Relaxed structures: Pm-3m NdB6(111) on P63/mmc Ru(0001)

3 cells of NdB6(111) on 13 of Ru(0001), with [11-2] along [7-5-20]; the film is strained by −3.7% and −3.7% in the plane and +2.9% along its normal. The learned potential PET-MAD placed the film on the substrate, for up to three pairs of terminations. DFT then relaxed up to 6 Å on each side of the interface, with the rest of the substrate held and the rest of the film rigid, and the same atoms of each slab alone.

The interface (90 B, 15 Nd and 78 Ru atoms), relaxed in r2SCAN+rVV10:
183
Lattice="-2.6992 9.3502 0 -6.7479 -7.0126 0 0 0 38.4" pbc="T T F"
Ru -6.747 -5.455 7.531
Ru -5.397 -3.118 7.531
Ru -6.747 -0.78 7.531
Ru -4.048 -0.78 7.531
Ru -1.349 -0.78 7.531
Ru -8.097 1.557 7.531
Ru -5.397 1.557 7.531
Ru -2.698 1.557 7.531
Ru -6.747 3.895 7.531
Ru -4.048 3.895 7.531
Ru -1.349 3.895 7.531
Ru -5.397 6.232 7.531
Ru -2.698 6.232 7.531
Ru -6.748 -3.896 9.583
Ru -4.049 -3.896 9.583
Ru -8.097 -1.558 9.583
Ru -5.398 -1.558 9.583
Ru -2.699 -1.558 9.583
Ru -6.748 0.78 9.583
Ru -4.049 0.78 9.583
Ru -1.349 0.78 9.583
Ru -8.097 3.117 9.583
Ru -5.398 3.117 9.583
Ru -2.699 3.117 9.583
Ru -4.049 5.455 9.583
Ru -2.699 7.792 9.583
Ru -6.749 -5.455 11.734
Ru -5.399 -3.118 11.734
Ru -6.749 -0.78 11.734
Ru -4.049 -0.78 11.734
Ru -1.35 -0.78 11.734
Ru -8.098 1.557 11.734
Ru -5.399 1.557 11.734
Ru -2.7 1.557 11.734
Ru -6.749 3.895 11.734
Ru -4.049 3.895 11.734
Ru -1.35 3.895 11.734
Ru -5.399 6.232 11.734
Ru -2.7 6.232 11.734
Ru -6.75 -3.898 13.888
Ru -4.057 -3.889 13.887
Ru -8.108 -1.558 13.878
Ru -5.407 -1.552 13.883
Ru -2.69 -1.562 13.868
Ru -6.764 0.787 13.871
Ru -4.049 0.791 13.864
Ru -1.342 0.777 13.892
Ru -8.105 3.126 13.895
Ru -5.399 3.131 13.892
Ru -2.689 3.131 13.875
Ru -4.054 5.464 13.88
Ru -2.701 7.795 13.884
Ru -4.028 -0.798 15.946
Ru -6.749 -5.464 16.031
Ru -5.411 -3.125 16.002
Ru -6.787 -0.764 15.971
Ru -1.363 -0.823 16
Ru -8.111 1.542 16.011
Ru -5.43 1.542 15.966
Ru -2.684 1.572 15.966
Ru -6.758 3.896 16.016
Ru -4.013 3.89 15.983
Ru -1.347 3.888 16.017
Ru -5.4 6.212 16.008
Ru -2.713 6.211 15.996
Ru -4.043 0.771 17.915
Ru -5.362 -1.493 18.043
Ru -4.045 -3.921 18.098
Ru -6.715 -3.832 18.143
Ru -8.078 -1.563 18.13
Ru -2.733 -1.573 18.071
Ru -6.748 0.746 18.076
Ru -1.417 0.777 18.131
Ru -5.419 3.02 18.088
Ru -8.109 3.07 18.089
Ru -2.692 3.077 18.094
Ru -4.089 5.367 18.133
Ru -2.751 7.798 18.128
B -1.58 -0.887 19.829
B -6.726 -0.808 19.816
B -4.065 3.636 19.809
B -5.38 4.791 19.911
B -2.624 9.045 19.942
B -7.167 -2.502 19.971
B -5.508 -2.106 20.028
B -5.743 3.123 20.128
B -1.214 0.777 20.204
Nd -4.146 0.631 20.652
Nd -5.524 -4.838 20.816
Nd -2.793 6.097 20.763
B -2.544 -1.736 21.004
B -6.984 0.421 21.024
B -2.926 3.217 21.043
B -4.244 -2.243 21.091
B -8.225 1.655 21.087
B -6.559 2.136 21.144
B -1.258 3.689 21.131
B -5.678 5.929 21.083
B -1.669 1.996 21.169
B -3.927 -3.18 22.543
B -3.52 -1.488 22.507
B -7.975 0.658 22.518
B -6.323 1.126 22.541
B -2.25 3.937 22.549
B -4.976 6.672 22.518
B -7.565 2.337 22.564
B -2.665 2.276 22.559
B -0.996 2.755 22.585
Nd -6.408 -1.714 22.885
Nd -1.008 -0.132 22.917
Nd -5.084 3.761 22.937
B -6.498 -4.576 23.62
B -4.815 -4.085 23.611
B -3.881 -0.324 23.614
B -5.135 0.857 23.629
B -3.49 1.359 23.63
B -7.933 3.558 23.616
B -2.557 5.137 23.615
B -3.786 6.354 23.608
B -2.114 6.808 23.605
B -6.204 -5.542 25.047
B -5.795 -3.858 25.046
B -3.196 0.399 25.05
B -7.246 4.299 25.044
B -3.518 5.38 25.044
B -1.849 5.854 25.04
B -3.091 7.059 25.042
B -4.851 -0.101 25.051
B -4.456 1.587 25.056
Nd -3.268 -2.48 25.563
Nd -7.316 1.416 25.563
Nd -1.918 2.975 25.563
B -6.153 -2.657 26.108
B -7.378 -1.453 26.108
B -5.724 -0.995 26.108
B -1.98 0.105 26.108
B -0.325 0.564 26.108
B -4.803 2.797 26.108
B -6.029 4.001 26.108
B -4.374 4.46 26.108
B -3.454 8.251 26.108
B -7.112 -2.414 27.548
B -5.456 -1.945 27.55
B -1.713 -0.856 27.548
B -6.69 -0.746 27.548
B -1.292 0.812 27.548
B -5.762 3.04 27.548
B -4.107 3.51 27.55
B -5.34 4.708 27.548
B -2.757 8.964 27.55
Nd -5.515 -4.821 28.088
Nd -4.165 0.634 28.088
Nd -2.816 6.088 28.088
B -4.226 -2.248 28.589
B -2.592 -1.77 28.587
B -7.043 0.47 28.587
B -8.275 1.648 28.589
B -1.644 2.029 28.587
B -6.64 2.125 28.587
B -2.876 3.206 28.589
B -1.242 3.684 28.587
B -5.693 5.925 28.587
B -3.94 -3.184 30.06
B -3.538 -1.553 30.063
B -7.989 0.712 30.06
B -6.374 1.182 30.058
B -7.587 2.343 30.063
B -2.591 2.27 30.06
B -0.976 2.74 30.058
B -2.189 3.901 30.063
B -5.025 6.636 30.058
Nd -6.42 -1.705 30.464
Nd -1.022 -0.146 30.464
Nd -5.071 3.749 30.464
B -6.407 -4.599 30.908
B -4.879 -4.161 30.916
B -3.913 -0.247 30.911
B -5.058 0.855 30.908
B -3.529 1.293 30.916
B -7.962 3.649 30.911
B -2.564 5.208 30.911
B -3.708 6.31 30.908
B -2.18 6.747 30.916

The strained slab of Pm-3m NdB6(111) alone (90 B and 15 Nd atoms), relaxed in r2SCAN+rVV10:
105
Lattice="-2.6992 9.3502 0 -6.7479 -7.0126 0 0 0 24" pbc="T T F"
B -7.096 -2.421 6.602
B -5.558 -1.976 6.607
B -6.713 -0.868 6.602
B -1.697 -0.862 6.602
B -1.315 0.691 6.602
B -5.746 3.034 6.602
B -4.208 3.478 6.607
B -5.363 4.586 6.602
B -2.858 8.932 6.607
Nd -5.552 -4.872 7.181
Nd -4.203 0.582 7.181
Nd -2.853 6.036 7.181
B -4.266 -2.296 7.519
B -2.618 -1.821 7.516
B -7.079 0.41 7.516
B -8.315 1.6 7.519
B -1.681 1.968 7.516
B -6.666 2.074 7.516
B -2.916 3.158 7.519
B -1.268 3.633 7.516
B -5.73 5.864 7.516
B -3.996 -3.253 8.972
B -3.578 -1.575 8.972
B -8.045 0.643 8.972
B -6.384 1.12 8.97
B -2.646 2.201 8.972
B -7.627 2.321 8.972
B -0.986 2.678 8.97
B -2.228 3.88 8.972
B -5.035 6.574 8.97
Nd -6.458 -1.754 9.45
Nd -1.06 -0.196 9.45
Nd -5.108 3.7 9.45
B -6.527 -4.633 10.042
B -4.858 -4.146 10.04
B -3.922 -0.383 10.04
B -5.178 0.821 10.042
B -3.508 1.308 10.04
B -7.971 3.513 10.04
B -2.573 5.072 10.04
B -3.828 6.275 10.042
B -2.159 6.762 10.04
B -6.241 -5.597 11.467
B -5.833 -3.913 11.467
B -4.892 -0.142 11.467
B -3.233 0.347 11.465
B -4.484 1.541 11.467
B -7.281 4.243 11.465
B -3.542 5.312 11.467
B -1.883 5.801 11.465
B -3.134 6.996 11.467
Nd -3.301 -2.534 11.982
Nd -7.35 1.362 11.982
Nd -1.952 2.921 11.982
B -6.186 -2.712 12.527
B -7.412 -1.507 12.528
B -5.757 -1.049 12.527
B -2.014 0.051 12.528
B -0.359 0.51 12.527
B -4.837 2.743 12.527
B -6.062 3.947 12.528
B -4.408 4.406 12.527
B -3.487 8.197 12.527
B -7.145 -2.468 13.967
B -5.49 -1.999 13.969
B -1.747 -0.91 13.967
B -6.724 -0.8 13.967
B -1.325 0.758 13.967
B -5.796 2.986 13.967
B -4.14 3.455 13.969
B -5.374 4.654 13.967
B -2.791 8.91 13.969
Nd -5.548 -4.875 14.507
Nd -4.199 0.58 14.507
Nd -2.849 6.034 14.507
B -4.259 -2.302 15.008
B -2.625 -1.825 15.006
B -7.076 0.416 15.006
B -8.308 1.594 15.008
B -1.678 1.975 15.006
B -6.674 2.071 15.006
B -2.91 3.152 15.008
B -1.276 3.63 15.006
B -5.727 5.871 15.006
B -3.974 -3.238 16.479
B -3.572 -1.607 16.482
B -8.023 0.658 16.479
B -6.408 1.128 16.477
B -2.624 2.216 16.479
B -7.621 2.289 16.482
B -1.01 2.686 16.477
B -2.222 3.847 16.482
B -5.059 6.582 16.477
Nd -6.454 -1.759 16.883
Nd -1.056 -0.2 16.883
Nd -5.104 3.695 16.883
B -6.441 -4.653 17.327
B -4.912 -4.215 17.335
B -3.947 -0.301 17.33
B -5.091 0.801 17.327
B -3.563 1.239 17.335
B -7.996 3.595 17.33
B -2.598 5.153 17.33
B -3.742 6.256 17.327
B -2.213 6.693 17.335
